Relaxed crystal structures

Nb2O5 (Pmmn), relaxed in HSE06:
{"group": "Pmmn", "origin": 2, "cell": {"a": 12.853, "b": 3.812, "c": 3.973}, "sites": [["Nb", "4f", 0.1037, 0.25, 0.9294], ["O", "4f", 0.1018, 0.25, 0.4874], ["O", "4f", 0.935, 0.25, 0.0063], ["O", "2a", 0.25, 0.25, -0.0121]]}

KNb3Mo2O14 (R-3m), relaxed in HSE06:
{"group": "R-3m", "cell": {"a": 7.457, "c": 21.563}, "sites": [["K", "3a", 0, 0, 0], ["Nb", "9e", 0.5, 0, 0], ["Mo", "6c", 0, 0, 0.21], ["O", "6c", 0, 0, 0.1318], ["O", "18h", 0.212, 0.788, 0.0112], ["O", "18h", 0.5383, 0.4617, 0.0929]]}

NaNb3Mo2O14 (R32), relaxed in HSE06:
{"group": "R32", "cell": {"a": 7.473, "c": 20.153}, "sites": [["Na", "3a", 0, 0, 0], ["Nb", "9d", 0.5309, 0, 0], ["Mo", "6c", 0, 0, 0.2016], ["O", "6c", 0, 0, 0.1177], ["O", "18f", 0.212, 0.7935, 0.0124], ["O", "18f", 0.5333, 0.4556, 0.0992]]}

Nb2Mo3O14 (C2), relaxed in HSE06:
{"group": "C2", "cell": {"a": 13.256, "b": 7.295, "c": 9.253, "beta": 112.7}, "sites": [["Mo", "2a", 0, 0.543, 0], ["Nb", "4c", 0.2798, 0.7561, 0.0224], ["Mo", "4c", 0.2565, -0.0146, 0.6939], ["O", "4c", 0.2064, -0.0311, 0.4989], ["O", "4c", 0.9141, 0.3194, 0.0451], ["O", "4c", 0.2266, 0.9929, 0.0272], ["O", "4c", 0.9065, 0.6865, 0.026], ["O", "4c", 0.2785, 0.2905, 0.2223], ["O", "4c", 0.0957, 0.5016, 0.2225], ["O", "4c", 0.7972, 0.1809, 0.2403]]}

Nb2Mo3O14 (R-3m), relaxed in HSE06:
{"group": "R-3m", "cell": {"a": 5.546, "c": 33.073}, "sites": [["Nb", "6c", 0, 0, 0.3949], ["Mo", "3a", 0, 0, 0], ["Mo", "6c", 0, 0, 0.2129], ["O", "6c", 0, 0, 0.162], ["O", "18h", 0.1611, 0.8389, 0.4346], ["O", "18h", 0.1623, 0.8377, 0.0324]]}

KNb3Mo2O14 (R-3m), relaxed in HSE06:
{"group": "R-3m", "cell": {"a": 5.621, "c": 35.484}, "sites": [["K", "3b", 0, 0, 0.5], ["Nb", "3a", 0, 0, 0], ["Nb", "6c", 0, 0, 0.3894], ["Mo", "6c", 0, 0, 0.2205], ["O", "6c", 0, 0, 0.1725], ["O", "18h", 0.1656, 0.8344, 0.0318], ["O", "18h", 0.4941, 0.5059, 0.0974]]}

K2Nb4Mo2O17 (P-3m1), relaxed in HSE06:
{"group": "P-3m1", "cell": {"a": 5.673, "c": 14.012}, "sites": [["K", "2d", "1/3", "2/3", 0.3226], ["Nb", "2d", "1/3", "2/3", 0.069], ["Nb", "2c", 0, 0, 0.2162], ["Mo", "2d", "2/3", "1/3", 0.3684], ["O", "2d", "2/3", "1/3", 0.4897], ["O", "3e", 0.5, 0, 0], ["O", "6i", 0.1691, 0.8309, 0.1611], ["O", "6i", 0.8362, 0.1638, 0.3255]]}

Na2Nb4Mo2O17 (P321), relaxed in HSE06:
{"group": "P321", "cell": {"a": 5.589, "c": 13.413}, "sites": [["Na", "2d", "1/3", "2/3", 0.3135], ["Nb", "2d", "1/3", "2/3", 0.0735], ["Nb", "2c", 0, 0, 0.2307], ["Mo", "2d", "2/3", "1/3", 0.389], ["O", "2d", "2/3", "1/3", 0.5166], ["O", "3e", 0.5222, 0, 0], ["O", "6g", 0.1938, 0.8526, 0.1719], ["O", "6g", 0.7995, 0.1276, 0.3422]]}

RbNb3Mo2O14 (R-3m), relaxed in HSE06:
{"group": "R-3m", "cell": {"a": 5.624, "c": 36.883}, "sites": [["Rb", "3b", 0, 0, 0.5], ["Nb", "3a", 0, 0, 0], ["Nb", "6c", 0, 0, 0.3872], ["Mo", "6c", 0, 0, 0.2251], ["O", "6c", 0, 0, 0.1788], ["O", "18h", 0.1656, 0.8344, 0.0305], ["O", "18h", 0.4942, 0.5058, 0.0935]]}

RbNb3Mo2O14 (Imm2), relaxed in HSE06:
{"group": "Imm2", "cell": {"a": 38.169, "b": 7.383, "c": 3.979}, "sites": [["Rb", "4c", 0.1267, 0.5, 0.5909], ["Nb", "4c", 0.1318, 0, 0.0519], ["Nb", "8e", 0.2147, 0.2471, -0.051], ["Mo", "8e", 0.0478, 0.2485, 0.0792], ["O", "4d", 0, 0.2974, 0], ["O", "8e", 0.0479, 0.253, 0.5042], ["O", "4c", 0.0373, 0, 0.0177], ["O", "4c", 0.0587, 0.5, 0.0082], ["O", "8e", 0.0943, 0.1871, 0.0008], ["O", "4c", 0.1324, 0, 0.4973], ["O", "8e", 0.1665, 0.1999, -0.0076], ["O", "4c", 0.221, 0, -0.1461], ["O", "4c", 0.207, 0.5, -0.1392], ["O", "8e", 0.228, 0.2503, 0.4038]]}

RbNb3Mo2O14 (P-3m1), relaxed in HSE06:
{"group": "P-3m1", "cell": {"a": 5.607, "c": 13.501}, "sites": [["Rb", "1b", 0, 0, 0.5], ["Nb", "1a", 0, 0, 0], ["Nb", "2d", "1/3", "2/3", 0.148], ["Mo", "2d", "2/3", "1/3", 0.2968], ["O", "2d", "2/3", "1/3", 0.4243], ["O", "6i", 0.1654, 0.8346, 0.0839], ["O", "6i", 0.4949, 0.5051, 0.2556]]}
